Relaxed structures: P63/mmc Tb(0001) on Im-3m W(100)

5 cells of Tb(0001) on 6 of W(100), with [1-100] along [001]; the film is strained by +4.2% and +0.3% in the plane and −1.5% along its normal. The learned potential PET-MAD placed the film on the substrate, for up to three pairs of terminations. DFT then relaxed up to 6 Å on each side of the interface, with the rest of the substrate held and the rest of the film rigid, and the same atoms of each slab alone.

The interface (Tb25W48), relaxed in r2SCAN+rVV10:
73
Lattice="-6.3177 0 0 -3.1589 -9.4765 0 0 0 38.4" pbc="T T F"
W -7.891 -7.898 7.055
W -4.732 -7.898 7.055
W -7.891 -4.739 7.055
W -4.732 -4.739 7.055
W -4.732 -1.58 7.055
W -1.573 -1.58 7.055
W -6.315 -6.317 8.45
W -3.156 -6.317 8.45
W -6.315 -3.158 8.45
W -3.156 -3.158 8.45
W -6.315 0.001 8.45
W -3.156 0.001 8.45
W -7.897 -7.897 10.101
W -4.738 -7.897 10.101
W -4.738 -4.738 10.101
W -1.579 -4.738 10.101
W -4.738 -1.579 10.101
W -1.579 -1.579 10.101
W -6.318 -6.318 11.644
W -3.159 -6.318 11.644
W -6.318 -3.159 11.644
W -3.159 -3.159 11.644
W -3.159 0 11.644
W 0 0 11.644
W -7.895 -7.9 13.243
W -4.738 -7.902 13.247
W -4.737 -4.738 13.238
W -1.579 -4.738 13.235
W -4.739 -1.574 13.247
W -1.579 -1.577 13.243
W -9.474 -9.476 14.806
W -6.318 -6.321 14.784
W -3.157 -6.319 14.789
W -6.319 -3.156 14.784
W -3.158 -3.156 14.788
W -3.156 0 14.805
W -7.894 -7.881 16.418
W -4.732 -7.905 16.428
W -7.891 -4.738 16.369
W -4.737 -4.737 16.411
W -4.734 -1.569 16.428
W -1.578 -1.593 16.418
W -9.47 -9.467 17.918
W -6.324 -6.299 17.867
W -3.15 -6.252 17.885
W -6.335 -3.176 17.867
W -3.158 -3.218 17.884
W -3.153 -0.005 17.92
Tb -4.727 -8.028 19.946
Tb -4.744 -1.438 19.944
Tb -7.885 -7.474 19.986
Tb -4.916 -4.735 19.971
Tb -1.586 -1.989 19.981
Tb -2.554 -4.72 22.604
Tb -8.979 -8.614 22.964
Tb -5.709 -6.6 23.016
Tb -5.713 -2.837 23.017
Tb -2.66 -0.817 22.953
Tb -4.781 -8.512 25.668
Tb -7.94 -6.617 25.668
Tb -4.781 -4.721 25.668
Tb -1.623 -2.826 25.668
Tb -4.781 -0.931 25.668
Tb -8.946 -8.516 28.485
Tb -5.787 -6.621 28.485
Tb -2.628 -4.725 28.485
Tb -5.787 -2.83 28.485
Tb -2.628 -0.935 28.485
Tb -4.781 -8.525 31.176
Tb -7.94 -6.63 31.176
Tb -4.781 -4.735 31.176
Tb -1.622 -2.839 31.176
Tb -4.781 -0.944 31.176

The strained slab of P63/mmc Tb(0001) alone (Tb25), relaxed in r2SCAN+rVV10:
25
Lattice="-6.3177 0 0 -3.1589 -9.4765 0 0 0 25.6" pbc="T T F"
Tb -4.731 -8.507 7.291
Tb -7.89 -6.612 7.291
Tb -4.731 -4.716 7.291
Tb -1.573 -2.821 7.291
Tb -4.731 -0.926 7.291
Tb -8.896 -8.498 9.984
Tb -5.737 -6.603 9.984
Tb -2.579 -4.707 9.984
Tb -5.737 -2.812 9.984
Tb -2.579 -0.917 9.984
Tb -4.731 -8.495 12.8
Tb -7.89 -6.599 12.8
Tb -4.731 -4.704 12.8
Tb -1.572 -2.809 12.8
Tb -4.731 -0.913 12.8
Tb -8.895 -8.499 15.617
Tb -5.736 -6.603 15.617
Tb -2.578 -4.708 15.617
Tb -5.736 -2.813 15.617
Tb -2.577 -0.918 15.617
Tb -4.731 -8.508 18.309
Tb -7.89 -6.613 18.309
Tb -4.731 -4.717 18.309
Tb -1.572 -2.822 18.309
Tb -4.731 -0.927 18.309
